Relaxed surfaces of Rh2InAl (P4/mmm)

Miller indices refer to the conventional cell with roughly a = 3.0 Å, c = 6.5 Å. A slab's termination, or an adsorbate's site, needn't be the most stable one. Unless it was free, the lattice is the bulk crystal's, which may come from another functional.

A (001) slab (4 Al, 4 In and 8 Rh atoms), relaxed in r2SCAN+rVV10:
16
Lattice="4.2318 0 0 0 4.2318 0 0 0 27.4799" pbc="T T F"
In 2.116 0 7.436
Rh 0 0 9.08
Rh 2.116 2.116 9.08
Al 0 2.116 10.406
Al 2.116 0 10.511
Rh 0 0 11.984
Rh 2.116 2.116 11.984
In 0 2.116 13.729
In 2.116 0 13.751
Rh 0 0 15.496
Rh 2.116 2.116 15.496
Al 0 2.116 16.969
Al 2.116 0 17.074
Rh 0 0 18.4
Rh 2.116 2.116 18.4
In 0 2.116 20.044

A (001) slab (2 Al, 2 In and 4 Rh atoms), relaxed in r2SCAN+rVV10 with the first 3 atoms held:
8
Lattice="2.9924 0 0 0 2.9924 0 0 0 25.6667" pbc="T T F"
In 1.496 1.496 11.927
Rh 0 0 13.74
Al 1.496 1.496 15.212
Rh 0 0 7.325
Al 1.496 1.496 8.63
Rh 0 0 10.159
Rh 0 0 16.687
In 1.496 1.496 18.568

A (102) slab (7 Al, 7 In and 14 Rh atoms), relaxed in r2SCAN+rVV10:
28
Lattice="2.9924 0 0 0 8.8871 0 0 0 27.8428" pbc="T T F"
In 1.496 6.064 7.03
Al 1.496 1.584 7.329
Rh 0 3.668 7.331
Rh 0 8.377 7.509
Rh 0 1.623 9.477
In 1.496 3.989 9.491
Al 1.496 8.391 9.504
Rh 0 6.276 9.603
Rh 0 8.411 11.61
In 1.496 1.87 11.748
Al 1.496 6.307 11.664
Rh 0 4.187 11.812
Rh 0 6.35 13.767
Al 1.496 4.263 13.921
In 1.496 8.706 13.921
Rh 0 2.176 14.076
Rh 0 4.338 16.031
In 1.496 6.656 16.095
Rh 0 0.115 16.233
Al 1.496 2.219 16.179
Rh 0 2.249 18.239
Al 1.496 0.134 18.338
In 1.496 4.537 18.352
Rh 0 6.902 18.366
Rh 0 0.148 20.334
Rh 0 4.857 20.511
Al 1.496 6.941 20.514
In 1.496 2.462 20.812

A (110) slab (7 Al, 7 In and 14 Rh atoms), relaxed in r2SCAN+rVV10:
28
Lattice="4.2318 0 0 0 6.57 0 0 0 27.0355" pbc="T T F"
In 2.116 0 6.84
Rh 0 1.798 7.244
Al 2.116 3.285 7.207
Rh 0 4.772 7.244
In 0 0 9.227
Rh 2.116 1.799 9.317
Al 0 3.285 9.286
Rh 2.116 4.771 9.317
In 2.116 0 11.397
Rh 0 1.804 11.403
Al 2.116 3.285 11.395
Rh 0 4.766 11.403
In 0 0 13.518
Rh 2.116 1.811 13.518
Al 0 3.285 13.518
Rh 2.116 4.759 13.518
In 2.116 0 15.639
Rh 0 1.804 15.633
Al 2.116 3.285 15.641
Rh 0 4.766 15.633
Rh 2.116 1.799 17.719
Al 0 3.285 17.75
Rh 2.116 4.771 17.719
In 0 0 17.808
Rh 0 1.798 19.792
Al 2.116 3.285 19.828
Rh 0 4.772 19.792
In 2.116 0 20.195

A (103) slab (14 Al, 14 In and 28 Rh atoms), relaxed in r2SCAN+rVV10:
56
Lattice="5.9847 0 0 0 11.1244 0 0 0 26.7108" pbc="T T F"
In 1.496 10.468 7.267
Rh 3.036 1.402 7.95
Rh 5.941 1.402 7.95
Al 1.496 3.368 8.155
Al 4.489 3.441 8.188
Rh 0.009 5.392 8.579
Rh 2.983 5.392 8.579
In 1.496 7.675 8.727
In 4.489 7.712 8.658
Rh 3.008 9.863 9.511
Rh 5.969 9.863 9.511
Al 4.489 0.815 9.854
Al 1.496 0.875 9.861
Rh 2.996 2.96 10.285
Rh 5.981 2.96 10.285
In 1.496 5.238 10.765
In 4.489 5.254 10.754
Rh 0.002 7.459 11.293
Rh 2.99 7.459 11.293
Al 1.496 9.503 11.52
Al 4.489 9.499 11.56
Rh 0.006 0.451 11.916
Rh 2.986 0.451 11.916
In 1.496 2.71 12.516
In 4.489 2.708 12.509
Rh 2.997 4.943 13.05
Rh 5.98 4.943 13.05
Al 1.496 7.026 13.354
Al 4.489 7.029 13.356
Rh 0.005 9.112 13.661
Rh 2.988 9.112 13.661
In 1.496 0.223 14.202
In 4.489 0.221 14.195
Rh 2.998 2.48 14.794
Rh 5.979 2.48 14.794
Al 1.496 4.557 15.151
Al 4.489 4.552 15.19
Rh 2.994 6.596 15.418
Rh 5.983 6.596 15.418
In 4.489 8.817 15.946
In 1.496 8.801 15.956
Rh 0.003 11.095 16.426
Rh 2.989 11.095 16.426
Al 4.489 2.056 16.85
Al 1.496 2.116 16.857
Rh 0.015 4.192 17.2
Rh 2.977 4.192 17.2
In 4.489 6.38 17.984
In 1.496 6.344 18.053
Rh 3.002 8.663 18.131
Rh 5.975 8.663 18.131
Al 1.496 10.614 18.523
Al 4.489 10.687 18.556
Rh 0.043 1.529 18.761
Rh 2.949 1.529 18.761
In 4.489 3.587 19.444
